Relaxed structures from a DFT study of interstitial H in amorphous In-Ga oxide (In:Ga = 2:1)

They can include metastable forms and reference structures, such as a clean host or a free molecule. Learned potentials proposed many of the starting structures, and made any amorphous part.

A periodic cell (Ga24HIn48O108, charge +1), relaxed in r2SCAN:
181
Lattice="13.1454 0 0 0 13.1454 0 0 0 13.1454" pbc="T T T"
Ga 4.781 2.734 0.023
In 7.586 0.857 0.126
Ga 10.769 2.623 0.188
O 11.842 5.991 0.33
O 4.695 6.596 0.443
O 9.603 8.21 0.516
O 3.313 11.724 0.475
In 12.056 12.681 0.622
O 11.298 10.674 0.676
O 7.102 5.384 0.844
O 2.283 8.672 0.79
O 9.01 12.646 0.758
O 5.896 12.794 0.751
O 3.758 1.266 0.931
O 1.487 5.703 0.928
O 7.16 9.812 0.946
O 0.631 0.899 1.018
O 9.066 2.191 0.997
O 6.351 2.391 0.995
In 9.179 10.578 1.016
In 7.672 7.494 1.082
O 3.842 3.961 1.254
In 13.029 4.495 1.446
In 5.415 11.01 1.645
O 0.947 10.896 1.747
In 10.814 6.895 1.866
Ga 12.504 9.849 1.897
In 2.307 12.999 1.862
O 11.474 3.045 1.968
In 7.912 3.757 2
O 12.767 8.009 2.032
In 5.277 5.637 2.268
O 4.402 9.392 2.398
In 5.327 1.095 2.468
O 11.454 0.018 2.609
In 9.252 0.63 2.593
O 9.289 5.452 2.579
Ga 2.919 3.685 2.812
O 6.655 7.246 2.83
In 2.369 9.562 2.77
In 12.893 1.657 2.893
O 1.123 3.361 2.935
O 9.286 11.285 3.02
O 4.052 12.507 3.102
O 12.161 5.569 3.172
O 6.255 4.082 3.252
O 9.923 8.075 3.331
O 7.128 0.707 3.415
O 8.99 2.707 3.617
O 11.876 10.215 3.59
O 1.375 0.442 3.749
O 3.938 2.325 3.745
O 3.682 5.153 3.676
Ga 0.253 6.901 3.706
O 6.216 11.032 3.725
In 10.559 4.084 3.776
O 1.839 7.919 3.897
In 5.652 8.768 4.037
Ga 10.894 11.79 4.012
In 8.509 6.806 4.285
O 1.556 10.654 4.524
O 12.019 2.599 4.619
Ga 4.644 11.592 4.622
O 9.657 0.169 4.676
Ga 10.854 8.941 4.694
In 8.086 10.865 4.665
O 1.248 5.689 4.843
O 7.596 8.761 4.889
In 5.154 3.815 4.98
O 4.707 7.208 4.99
Ga 0.799 12.244 4.953
In 7.967 1.599 5.127
Ga 2.957 6.508 5.079
O 12.406 7.808 5.106
O 4.257 9.934 5.242
In 3.031 1.265 5.339
In 0.37 3.918 5.352
O 9.833 5.265 5.407
O 10.139 10.566 5.441
O 12.162 12.46 5.365
O 7.169 5.825 5.5
In 1.014 9.036 5.75
In 11.1 1.119 5.963
O 4.249 12.727 6.015
O 6.81 3.089 6.096
O 9.86 7.965 6.098
O 1.81 2.783 6.307
O 4.11 5.218 6.334
Ga 5.695 6.407 6.442
O 1.648 13.06 6.42
In 11.29 6.488 6.498
O 4.42 2.351 6.571
O 9.511 2.43 6.641
O 2.437 7.723 6.552
O 7.535 10.78 6.687
In 8.236 4.48 6.798
O 12.307 4.739 6.831
O 7.286 0.591 6.923
In 8.116 8.792 7.017
O 12.622 9.888 7.045
In 3.967 9.092 7.129
In 11.018 11.197 7.244
O 5.931 8.11 7.258
Ga 3.081 12.055 7.424
O 12.316 1.889 7.453
O 2.127 10.411 7.467
Ga 6 2.061 7.683
In 3.201 3.912 7.658
O 10.233 13.045 7.662
In 6.392 12.032 7.817
O 6.497 5.427 7.93
Ga 8.867 1.223 8.015
In 1.012 1.34 7.985
In 11.272 3.531 8.227
O 4.566 11.07 8.16
O 9.511 4.743 8.48
Ga 0.639 10.033 8.509
O 11.212 6.974 8.563
O 9.668 10.14 8.63
O 7.574 2.469 8.697
O 2.559 0.057 8.832
O 8.246 7.65 8.809
O 5.412 0.651 8.946
O 4.823 3.275 8.982
O 2.154 5.352 8.97
O 2.093 2.744 9.081
H 10.155 9.42 9.092
Ga 9.536 6.429 9.233
O 3.921 8.5 9.184
In 6.147 7.725 9.321
O 0.679 8.368 9.272
O 10.079 2.001 9.407
Ga 5.886 4.673 9.488
O 12.911 11.278 9.5
O 7.685 12.28 9.517
In 2.413 7.234 9.737
O 12.462 3.995 9.884
Ga 12.266 7.603 9.942
In 3.717 1.67 10.041
Ga 1.139 4.183 9.981
O 6.372 9.687 9.961
Ga 8.969 11.135 10.137
O 0.108 1.061 10.232
In 4.341 10.385 10.243
O 5.183 6.225 10.316
In 11.233 0.652 10.434
Ga 6.4 0.243 10.508
In 8.566 3.031 10.537
In 1.333 12.449 10.462
O 7.277 4.587 10.687
O 10.99 8.792 10.683
O 2.376 10.678 10.809
O 10.494 11.928 10.802
O 9.893 6.415 11.04
O 13.082 6.414 11.075
O 7.803 1.179 11.287
O 5.298 12.043 11.296
In 11.963 10.497 11.41
O 2.545 0.671 11.612
O 1.867 3.677 11.606
In 11.544 5.001 11.592
O 8.778 9.994 11.636
O 5.075 1.442 11.696
Ga 9.468 8.105 11.748
O 2.608 7.038 11.816
O 9.993 3.629 11.959
O 4.724 4.145 11.976
In 6.712 9.618 12.001
In 6.218 5.682 12.136
O 7.441 7.584 12.085
In 0.795 1.913 12.194
O 0.181 11.943 12.238
O 4.654 9.407 12.268
O 0.098 9.185 12.413
O 11.35 1.031 12.526
Ga 4.259 13.068 12.625
In 2.991 5.095 12.727
O 12.569 3.405 12.801
In 1.75 10.451 12.831
Ga 3.736 8.038 13.017
In 0.543 7.289 13.06

A periodic cell (Ga24HIn48O108, charge +1), relaxed in HSE06:
181
Lattice="13.1454 0 0 0 13.1454 0 0 0 13.1454" pbc="T T T"
Ga 4.772 2.737 0.031
In 7.561 0.873 0.147
Ga 10.759 2.625 0.195
O 11.831 5.974 0.326
O 4.682 6.587 0.438
O 9.602 8.181 0.52
O 3.281 11.748 0.482
In 12.078 12.682 0.633
O 11.272 10.694 0.687
O 7.088 5.37 0.848
O 2.299 8.675 0.775
O 8.95 12.666 0.813
O 5.877 12.793 0.759
O 3.756 1.272 0.946
O 1.465 5.707 0.888
O 7.174 9.83 0.938
O 0.637 0.901 1.014
O 9.045 2.219 1.001
O 6.332 2.392 1.015
In 9.166 10.612 1.041
In 7.691 7.456 1.084
O 3.828 3.963 1.251
In 13.027 4.493 1.432
In 5.449 11.014 1.667
O 0.933 10.866 1.752
In 10.817 6.884 1.862
Ga 12.485 9.84 1.882
In 2.319 13.024 1.868
O 11.473 3.05 1.967
In 7.892 3.762 2.021
O 12.747 8.003 2.028
In 5.262 5.646 2.264
O 4.388 9.45 2.442
In 5.322 1.087 2.475
O 11.454 0.033 2.598
In 9.257 0.671 2.596
O 9.279 5.461 2.572
Ga 2.917 3.686 2.809
O 6.638 7.259 2.804
In 2.349 9.552 2.753
In 12.899 1.667 2.887
O 1.125 3.356 2.885
O 9.282 11.269 3.04
O 4.057 12.526 3.116
O 12.158 5.569 3.156
O 6.246 4.119 3.268
O 9.928 8.056 3.33
O 7.129 0.753 3.413
O 8.99 2.728 3.621
O 11.861 10.214 3.576
O 1.372 0.442 3.736
O 3.668 5.16 3.658
Ga 0.238 6.897 3.709
O 6.225 11.049 3.737
O 3.934 2.332 3.758
In 10.564 4.089 3.761
O 1.82 7.917 3.881
In 5.637 8.759 4.042
Ga 10.892 11.798 3.999
In 8.517 6.801 4.27
O 1.558 10.653 4.528
O 12.04 2.616 4.616
Ga 4.64 11.587 4.621
O 9.673 0.199 4.654
Ga 10.85 8.943 4.678
In 8.084 10.836 4.669
O 1.237 5.681 4.838
O 7.582 8.753 4.873
Ga 0.806 12.25 4.948
In 5.153 3.796 4.98
O 4.706 7.189 4.974
In 7.979 1.598 5.129
Ga 2.949 6.509 5.058
O 12.4 7.811 5.112
O 4.302 9.937 5.276
O 12.166 12.472 5.339
In 3.04 1.269 5.351
In 0.366 3.925 5.393
O 9.843 5.266 5.385
O 10.141 10.567 5.431
O 7.199 5.862 5.517
In 1.005 9.042 5.737
In 11.117 1.125 5.953
O 4.226 12.722 6.009
O 6.826 3.086 6.087
O 9.852 7.969 6.084
O 1.825 2.795 6.311
O 4.117 5.197 6.319
Ga 5.69 6.391 6.431
O 1.648 13.077 6.414
In 11.271 6.489 6.491
O 2.435 7.744 6.52
O 4.439 2.347 6.572
O 9.523 2.424 6.63
O 7.544 10.75 6.693
In 8.243 4.487 6.776
O 12.291 4.751 6.838
O 7.292 0.58 6.926
In 8.091 8.754 6.988
O 12.637 9.926 7.04
In 3.955 9.098 7.14
In 11 11.191 7.223
O 5.905 8.088 7.258
O 12.331 1.902 7.447
Ga 3.091 12.06 7.434
O 2.141 10.42 7.48
O 10.237 13.044 7.617
Ga 6.019 2.048 7.684
In 3.226 3.905 7.663
In 6.42 12.013 7.828
O 6.497 5.392 7.907
Ga 8.891 1.226 7.998
In 1.021 1.346 7.978
In 11.278 3.531 8.234
O 4.583 11.081 8.175
O 9.53 4.763 8.433
O 11.203 7.002 8.544
Ga 0.648 10.038 8.506
O 9.7 10.155 8.645
O 7.593 2.445 8.699
O 2.542 0.058 8.832
O 8.228 7.637 8.775
O 5.422 0.651 8.953
O 4.831 3.271 8.984
O 2.167 5.349 8.968
O 2.107 2.737 9.077
H 10.188 9.438 9.097
Ga 9.536 6.439 9.212
O 3.904 8.498 9.184
In 6.136 7.73 9.31
O 0.676 8.367 9.264
O 10.092 1.984 9.414
Ga 5.914 4.661 9.478
O 12.95 11.264 9.533
O 7.675 12.244 9.54
In 2.399 7.233 9.728
O 12.473 4.018 9.873
Ga 12.257 7.607 9.93
In 3.731 1.659 10.038
Ga 1.151 4.174 9.97
O 6.352 9.661 9.989
Ga 8.987 11.125 10.149
O 0.098 1.06 10.277
O 5.234 6.216 10.308
In 4.344 10.382 10.26
Ga 6.394 0.221 10.515
In 11.23 0.666 10.493
In 8.562 2.989 10.55
In 1.341 12.456 10.481
O 7.276 4.537 10.701
O 11.008 8.8 10.693
O 2.393 10.697 10.842
O 10.508 11.929 10.803
O 9.902 6.426 11.014
O 13.055 6.432 11.08
O 7.782 1.159 11.309
O 5.267 12.057 11.295
In 11.982 10.502 11.405
O 2.546 0.689 11.605
O 1.858 3.691 11.605
In 11.548 4.994 11.59
O 8.774 9.967 11.624
O 5.06 1.448 11.709
O 2.612 7.028 11.794
Ga 9.491 8.102 11.759
O 10.011 3.609 11.934
O 4.717 4.151 11.991
In 6.722 9.566 12.013
In 6.223 5.659 12.136
O 7.444 7.556 12.112
In 0.821 1.927 12.2
O 4.67 9.393 12.271
O 0.179 11.94 12.25
O 0.087 9.196 12.454
O 11.293 1.008 12.569
Ga 4.251 13.071 12.633
In 2.989 5.098 12.726
O 12.566 3.385 12.801
In 1.746 10.456 12.847
In 0.526 7.291 13.049
Ga 3.732 8.026 12.99

A periodic cell (Ga24HIn48O108, charge +1), relaxed in r2SCAN:
181
Lattice="13.1454 0 0 0 13.1454 0 0 0 13.1454" pbc="T T T"
Ga 4.767 2.771 0.039
In 7.506 0.932 0.105
Ga 10.749 2.61 0.221
O 11.852 5.918 0.312
O 4.686 6.609 0.445
O 9.668 8.188 0.514
O 3.334 11.755 0.491
O 11.245 10.774 0.585
O 8.963 12.709 0.643
In 12.311 12.627 0.728
O 2.299 8.718 0.806
O 5.885 12.81 0.761
O 7.113 5.4 0.869
O 1.481 5.688 0.923
O 7.199 9.822 0.921
In 9.168 10.647 0.936
O 0.69 0.964 0.999
O 3.765 1.295 0.951
O 9.033 2.207 1.014
O 6.327 2.434 1.028
In 7.747 7.494 1.11
O 3.829 3.989 1.253
In 13.036 4.456 1.425
In 5.423 10.982 1.577
Ga 12.521 9.749 1.65
O 0.905 10.988 1.716
In 10.828 6.827 1.863
In 2.359 13.053 1.881
O 11.483 3.041 1.992
In 7.927 3.776 2.029
O 12.781 7.917 2.038
In 5.301 5.681 2.276
O 4.397 9.409 2.397
In 5.344 1.113 2.49
O 11.482 0.03 2.607
In 9.249 0.604 2.575
O 9.306 5.428 2.598
Ga 2.94 3.721 2.823
O 6.672 7.283 2.827
In 2.363 9.614 2.778
In 12.903 1.669 2.915
O 9.288 11.381 2.936
O 1.14 3.38 2.974
O 12.186 5.52 3.193
O 4.055 12.586 3.169
O 6.26 4.107 3.25
O 9.903 8.037 3.283
O 7.15 0.706 3.422
O 11.85 10.158 3.383
O 9.018 2.698 3.623
O 1.395 0.475 3.733
O 3.696 5.197 3.667
Ga 0.274 6.907 3.67
O 6.228 11.034 3.655
O 3.969 2.373 3.757
In 10.572 4.074 3.818
O 1.858 7.946 3.884
Ga 10.964 11.756 3.927
In 5.677 8.805 4.042
In 8.52 6.83 4.338
O 1.56 10.662 4.507
Ga 10.888 8.915 4.586
In 8.112 10.875 4.584
Ga 4.711 11.62 4.625
O 9.677 0.155 4.685
O 12.058 2.569 4.668
O 1.273 5.732 4.842
O 7.626 8.777 4.901
Ga 0.846 12.267 4.931
In 5.201 3.868 4.994
O 4.725 7.242 4.975
In 8.022 1.593 5.127
Ga 2.979 6.552 5.062
O 12.424 7.807 5.07
O 4.273 9.975 5.242
In 3.107 1.279 5.332
In 0.418 3.947 5.278
O 10.179 10.549 5.316
O 12.206 12.439 5.289
O 9.823 5.264 5.432
O 7.142 5.802 5.484
In 1.023 9.037 5.734
In 11.157 1.048 5.959
O 4.348 12.753 6.045
O 6.854 3.084 6.08
O 9.896 7.974 6.05
O 1.822 2.799 6.308
O 4.12 5.256 6.325
Ga 5.707 6.456 6.437
O 1.725 13.082 6.383
In 11.311 6.483 6.481
O 7.445 10.834 6.547
O 4.447 2.397 6.582
O 9.618 2.406 6.641
O 2.456 7.756 6.551
In 8.22 4.51 6.839
O 12.314 4.686 6.782
O 7.369 0.626 6.956
O 12.642 9.88 7.02
In 8.216 8.909 7.073
In 3.986 9.125 7.133
O 5.937 8.149 7.247
In 10.893 10.997 7.231
Ga 3.135 12.074 7.423
O 2.141 10.455 7.471
O 12.295 1.672 7.647
Ga 6.031 2.106 7.686
In 3.233 3.967 7.671
O 10.326 12.973 7.731
In 6.414 12.058 7.784
In 1.124 1.4 7.927
O 6.476 5.432 7.928
Ga 8.879 1.287 8.012
In 11.275 3.501 8.19
O 4.593 11.084 8.184
O 9.554 4.758 8.468
O 11.271 6.971 8.543
Ga 0.624 10.109 8.483
O 9.495 10.1 8.45
O 7.608 2.586 8.657
O 8.228 7.575 8.745
O 2.615 0.096 8.817
O 5.462 0.692 8.938
O 4.844 3.305 8.99
O 2.159 5.414 8.96
O 2.129 2.792 9.1
Ga 9.58 6.46 9.203
O 3.93 8.517 9.193
In 6.165 7.707 9.286
O 10.097 1.959 9.385
O 0.681 8.489 9.356
O 12.918 11.426 9.431
Ga 5.933 4.677 9.514
O 7.67 12.224 9.509
In 11.426 0.33 9.592
In 2.397 7.293 9.75
O 12.471 4.032 9.84
Ga 12.273 7.635 9.931
In 3.786 1.696 10.039
Ga 1.143 4.245 9.963
O 6.381 9.657 9.969
Ga 9.012 11.012 9.981
O 0.122 1.045 10.264
O 5.225 6.232 10.336
In 4.37 10.384 10.26
In 1.395 12.471 10.447
Ga 6.447 0.191 10.481
In 8.622 3.006 10.542
O 7.308 4.554 10.72
O 10.492 11.938 10.656
O 11.116 8.78 10.831
O 2.384 10.667 10.827
O 9.943 6.423 11.007
O 13.11 6.439 11.069
O 7.789 1.189 11.266
O 5.263 12.085 11.275
In 11.893 10.566 11.486
O 2.583 0.705 11.598
O 1.831 3.768 11.613
In 11.554 4.978 11.561
O 8.832 9.97 11.598
O 5.093 1.481 11.736
O 2.604 7.112 11.838
Ga 9.552 8.106 11.754
O 9.998 3.63 11.991
O 4.729 4.174 11.981
In 6.775 9.56 11.982
In 0.859 1.944 12.124
In 6.258 5.687 12.15
O 7.488 7.555 12.117
O 0.233 11.931 12.199
O 4.705 9.46 12.33
Ga 4.28 13.104 12.632
In 3.017 5.148 12.728
O 11.078 0.827 12.757
O 12.531 3.274 12.791
O 13.117 9.259 12.793
In 1.778 10.479 12.845
H 10.22 0.33 12.852
In 0.543 7.273 13.054
Ga 3.765 8.084 13.052

A periodic cell (Ga24HIn48O108, charge +1), relaxed in HSE06:
181
Lattice="13.1454 0 0 0 13.1454 0 0 0 13.1454" pbc="T T T"
In 7.435 0.902 0.133
Ga 4.725 2.773 0.084
Ga 10.705 2.629 0.22
O 11.865 5.941 0.284
O 4.623 6.568 0.466
O 9.713 8.115 0.481
O 11.215 10.785 0.591
O 3.306 11.772 0.576
In 12.267 12.65 0.714
O 8.935 12.739 0.668
O 2.293 8.728 0.803
O 5.826 12.785 0.829
O 6.982 5.213 0.864
O 1.448 5.712 0.888
O 7.264 9.922 0.869
O 0.649 0.971 0.979
O 3.726 1.267 1.012
O 8.984 2.213 1.018
In 9.165 10.694 1.006
O 6.269 2.382 1.087
In 7.959 7.085 1.138
O 3.755 3.957 1.238
In 13.026 4.471 1.395
In 5.412 10.835 1.369
Ga 12.508 9.777 1.657
O 0.895 10.975 1.739
In 10.904 6.884 1.859
In 2.317 13.08 1.92
O 11.446 3.082 1.978
In 7.837 3.714 2.066
O 12.798 7.953 2.063
In 5.272 5.734 2.318
O 9.222 5.569 2.443
O 4.354 9.455 2.441
In 5.319 1.046 2.524
O 11.448 0.057 2.59
In 9.234 0.635 2.58
O 6.696 7.309 2.743
Ga 2.908 3.737 2.827
In 2.324 9.603 2.777
In 12.863 1.697 2.89
O 1.106 3.393 2.934
O 9.265 11.444 2.977
O 12.164 5.55 3.153
O 6.241 4.189 3.312
O 9.939 8.074 3.271
O 7.161 0.78 3.446
O 11.825 10.208 3.382
O 3.912 12.829 3.505
O 9.003 2.784 3.627
O 3.627 5.25 3.609
O 6.185 11.073 3.597
O 1.27 0.456 3.68
Ga 0.266 6.912 3.683
O 3.967 2.44 3.773
In 10.578 4.115 3.763
O 1.854 7.936 3.881
Ga 10.949 11.804 3.945
In 5.67 8.808 4.002
In 8.535 6.902 4.309
O 1.542 10.646 4.511
O 12.058 2.61 4.647
Ga 10.893 8.958 4.582
In 8.058 10.885 4.559
O 9.715 0.246 4.68
Ga 4.737 11.602 4.658
O 1.248 5.728 4.842
O 4.75 7.204 4.896
O 7.607 8.812 4.865
Ga 0.846 12.265 4.915
In 5.193 3.825 5.009
Ga 2.975 6.565 5.003
In 8.056 1.635 5.143
O 12.426 7.834 5.074
In 3.246 1.18 5.279
In 0.437 3.932 5.304
O 9.846 5.311 5.329
O 4.31 9.96 5.271
O 10.161 10.584 5.317
O 12.21 12.457 5.312
O 7.209 5.898 5.499
In 1.034 9.034 5.744
In 11.198 1.089 5.963
O 9.889 7.991 6.019
O 6.891 3.118 6.096
O 4.505 12.677 6.18
O 1.881 2.79 6.274
O 4.146 5.224 6.29
O 1.835 13.073 6.312
Ga 5.705 6.46 6.391
In 11.305 6.489 6.443
O 2.489 7.765 6.509
O 7.426 10.847 6.524
O 4.497 2.348 6.566
O 9.658 2.431 6.648
In 8.235 4.578 6.789
O 12.301 4.698 6.758
O 7.405 0.649 6.969
In 8.228 8.933 7.036
O 12.667 9.923 7.022
O 5.903 8.137 7.227
In 3.984 9.134 7.163
In 10.909 11.03 7.209
O 2.164 10.459 7.479
Ga 3.185 12.053 7.472
O 12.358 1.716 7.623
In 3.257 3.943 7.649
Ga 6.061 2.102 7.705
In 6.374 12.086 7.727
O 10.379 13.003 7.75
In 1.185 1.397 7.839
O 6.481 5.437 7.902
Ga 8.911 1.33 8.003
In 11.286 3.52 8.179
O 4.615 11.057 8.276
O 9.593 4.833 8.355
O 9.51 10.109 8.392
O 11.294 7.016 8.49
Ga 0.652 10.091 8.486
O 7.625 2.572 8.688
O 8.225 7.591 8.688
O 2.583 0.084 8.813
O 2.182 5.384 8.947
O 5.468 0.695 8.964
O 4.854 3.294 8.966
O 2.147 2.764 9.082
Ga 9.605 6.51 9.146
In 6.163 7.672 9.239
O 3.928 8.515 9.213
O 0.743 8.444 9.298
O 10.105 1.982 9.396
Ga 5.962 4.66 9.478
O 12.976 11.364 9.498
O 7.611 12.112 9.507
In 11.402 0.345 9.636
In 2.442 7.25 9.749
O 12.476 4.048 9.821
Ga 1.156 4.213 9.939
Ga 12.335 7.61 9.875
Ga 9.007 10.948 9.951
In 3.804 1.704 10.068
O 6.339 9.536 10.1
O 0.082 1.009 10.326
O 5.235 6.202 10.295
In 4.409 10.365 10.337
Ga 6.446 0.104 10.474
In 1.407 12.472 10.469
In 8.584 2.946 10.592
O 10.486 11.896 10.623
O 7.273 4.49 10.738
O 11.234 8.774 10.804
O 9.982 6.439 10.945
O 2.438 10.694 10.913
O 13.126 6.432 11.052
O 7.745 1.129 11.296
O 5.204 12.115 11.309
In 11.564 4.971 11.549
O 8.863 9.821 11.495
In 11.929 10.578 11.457
O 2.569 0.716 11.603
O 1.796 3.761 11.606
Ga 9.717 8.104 11.746
O 5.048 1.501 11.8
O 2.628 7.127 11.832
O 9.986 3.638 11.974
O 4.665 4.154 11.986
In 0.833 1.946 12.128
In 6.181 5.631 12.143
In 6.863 9.335 12.052
O 7.457 7.366 12.242
O 0.224 11.931 12.229
O 4.79 9.497 12.544
In 2.983 5.142 12.737
Ga 4.233 13.126 12.671
O 11.009 0.836 12.777
O 12.501 3.277 12.792
O 13.104 9.272 12.823
H 10.153 0.349 12.921
In 1.76 10.498 12.888
In 0.542 7.292 13.017
Ga 3.765 8.078 13.086

A periodic cell (Ga24HIn48O108, charge +1), relaxed in r2SCAN:
181
Lattice="13.1454 0 0 0 13.1454 0 0 0 13.1454" pbc="T T T"
Ga 4.775 2.751 0.041
In 7.583 0.837 0.133
Ga 10.754 2.65 0.189
O 11.877 6.043 0.328
O 4.668 6.585 0.467
O 9.669 8.223 0.525
O 3.305 11.749 0.483
In 12.015 12.718 0.613
O 11.303 10.698 0.709
O 9.042 12.65 0.747
O 7.029 5.25 0.845
O 2.279 8.698 0.811
O 5.881 12.816 0.761
O 3.736 1.281 0.944
O 1.498 5.737 0.95
O 0.606 0.923 1.02
O 9.062 2.181 1.01
O 6.337 2.371 1.016
O 7.184 9.9 0.962
In 9.181 10.577 1.055
In 7.909 7.171 1.15
O 3.843 3.97 1.267
In 13.04 4.525 1.439
In 5.429 10.999 1.603
O 0.97 10.937 1.769
In 10.912 6.986 1.89
Ga 12.525 9.908 1.931
In 2.282 13.012 1.872
O 11.46 3.099 1.967
In 7.856 3.699 2.022
O 12.818 8.07 2.068
In 5.266 5.669 2.308
O 4.407 9.403 2.392
In 5.311 1.072 2.477
O 9.243 5.617 2.469
O 11.45 0.055 2.618
In 9.247 0.623 2.597
Ga 2.915 3.685 2.816
O 6.694 7.255 2.799
In 2.382 9.589 2.789
In 12.886 1.688 2.894
O 1.115 3.384 2.929
O 9.292 11.355 3.045
O 4.021 12.53 3.13
O 12.172 5.615 3.169
O 6.25 4.119 3.302
O 9.969 8.153 3.342
O 7.141 0.761 3.421
O 8.988 2.786 3.623
O 11.899 10.278 3.622
In 10.567 4.141 3.734
O 3.66 5.152 3.689
Ga 0.283 6.93 3.73
O 6.214 11.067 3.714
O 1.358 0.469 3.762
O 3.932 2.329 3.753
O 1.871 7.938 3.916
In 5.677 8.782 4.005
Ga 10.901 11.84 4.041
In 8.547 6.883 4.297
O 1.568 10.681 4.542
O 12.016 2.647 4.612
Ga 4.642 11.597 4.623
O 9.667 0.236 4.693
Ga 10.884 9 4.723
In 8.078 10.909 4.67
O 1.25 5.715 4.869
O 4.745 7.194 4.936
O 7.608 8.809 4.882
In 5.126 3.814 4.997
Ga 0.802 12.269 4.97
In 7.977 1.655 5.133
Ga 2.976 6.53 5.081
O 12.431 7.849 5.121
O 4.273 9.932 5.235
O 9.863 5.321 5.348
In 3.036 1.27 5.351
In 0.372 3.938 5.372
O 12.167 12.505 5.393
O 7.229 5.908 5.536
O 10.141 10.617 5.463
In 1.045 9.062 5.773
In 11.114 1.175 5.97
O 4.269 12.73 6.034
O 6.815 3.138 6.114
O 9.873 8.004 6.1
O 1.823 2.807 6.314
O 4.121 5.247 6.344
Ga 5.708 6.437 6.428
O 1.66 13.082 6.437
In 11.306 6.522 6.492
O 4.427 2.367 6.576
O 9.523 2.486 6.648
O 2.479 7.749 6.556
O 7.529 10.817 6.689
In 8.252 4.53 6.791
O 12.312 4.774 6.841
O 7.312 0.637 6.933
In 8.124 8.831 7.015
In 3.988 9.137 7.147
O 12.636 9.929 7.051
O 5.938 8.145 7.243
In 11.032 11.244 7.265
O 12.337 1.945 7.447
O 2.144 10.438 7.479
Ga 3.101 12.08 7.452
Ga 6.01 2.104 7.698
In 3.199 3.942 7.666
O 10.261 13.101 7.703
In 6.391 12.084 7.81
O 6.495 5.479 7.942
Ga 8.882 1.283 8.022
In 1.017 1.364 8.006
In 11.278 3.57 8.239
O 4.588 11.09 8.193
O 9.534 4.807 8.445
Ga 0.653 10.06 8.519
O 11.235 7.024 8.552
O 9.671 10.162 8.626
O 7.584 2.514 8.713
O 2.571 0.086 8.848
O 8.257 7.686 8.802
O 5.423 0.689 8.946
O 4.828 3.305 8.978
O 2.162 5.383 8.978
O 2.096 2.777 9.098
H 10.166 9.44 9.072
Ga 9.56 6.48 9.221
O 3.947 8.53 9.198
In 6.152 7.728 9.3
O 0.715 8.39 9.268
O 10.083 2.051 9.427
Ga 5.891 4.7 9.489
O 12.919 11.305 9.508
O 7.655 12.257 9.544
In 2.45 7.258 9.755
O 12.465 4.02 9.897
Ga 12.306 7.62 9.931
Ga 1.141 4.226 9.997
In 3.722 1.705 10.056
O 6.39 9.645 10.061
O 0.099 1.067 10.218
Ga 8.943 11.112 10.157
O 5.172 6.247 10.319
In 4.382 10.395 10.297
In 11.221 0.645 10.404
Ga 6.389 0.252 10.516
In 1.347 12.467 10.477
In 8.554 3.047 10.574
O 7.268 4.607 10.699
O 11.038 8.805 10.679
O 2.393 10.694 10.824
O 10.473 11.929 10.809
O 9.923 6.437 11.027
O 13.113 6.425 11.065
O 7.794 1.186 11.296
O 5.238 12.104 11.287
In 11.97 10.521 11.413
O 2.529 0.71 11.621
O 1.846 3.71 11.626
In 11.554 5.028 11.601
O 8.799 9.938 11.63
O 5.066 1.477 11.71
O 2.62 7.073 11.837
Ga 9.543 8.119 11.765
O 9.973 3.682 11.989
O 4.699 4.151 11.975
In 6.18 5.689 12.146
In 6.756 9.47 12.094
In 0.772 1.935 12.189
O 7.496 7.483 12.198
O 0.173 11.97 12.248
O 4.679 9.434 12.344
O 0.106 9.213 12.423
O 11.344 1.069 12.5
Ga 4.233 13.103 12.632
In 2.99 5.114 12.748
O 12.556 3.431 12.808
In 1.753 10.476 12.843
In 0.574 7.319 13.051
Ga 3.744 8.06 13.066
